Relaxed surfaces of DyCaNi4 (F-43m)

Miller indices refer to the conventional cell with roughly a = 7.1 Å. A slab's termination, or an adsorbate's site, needn't be the most stable one. Unless it was free, the lattice is the bulk crystal's, which may come from another functional.

A (111) slab with N added as an adsorbate (Ca2Dy2NNi8), relaxed in RPBE with the first 7 atoms held:
13
Lattice="5.1339 0 0 -2.5669 4.4461 0 0 0 23.1968" pbc="T T F"
Ni 0 2.964 6.669
Dy 0 0 6.867
Ni 2.567 0.022 8.528
Ni 1.303 2.212 8.528
Ni 3.831 2.212 8.528
Ca 0 0 10.085
Ni 2.567 1.482 10.612
Dy 0 2.961 11.109
Ni 1.321 0.74 12.717
Ni 3.813 0.74 12.717
Ni 2.567 2.934 12.743
N 0 0.021 13.795
Ca 0 2.837 14.386

A (111) slab with N added as an adsorbate (Ca2Dy2NNi8), relaxed in RPBE with the first 7 atoms held:
13
Lattice="5.1339 0 0 -2.5669 4.4461 0 0 0 23.1968" pbc="T T F"
Ni 0 2.964 6.669
Dy 0 0 6.867
Ni 2.567 0.022 8.528
Ni 1.303 2.212 8.528
Ni 3.831 2.212 8.528
Ca 0 0 10.085
Ni 2.567 1.482 10.612
Dy 0 2.964 11.183
Ni 1.265 0.73 12.806
Ni 3.87 0.731 12.808
Ni 2.568 2.986 12.808
N 2.566 1.482 13.876
Ca 0.007 2.968 14.451
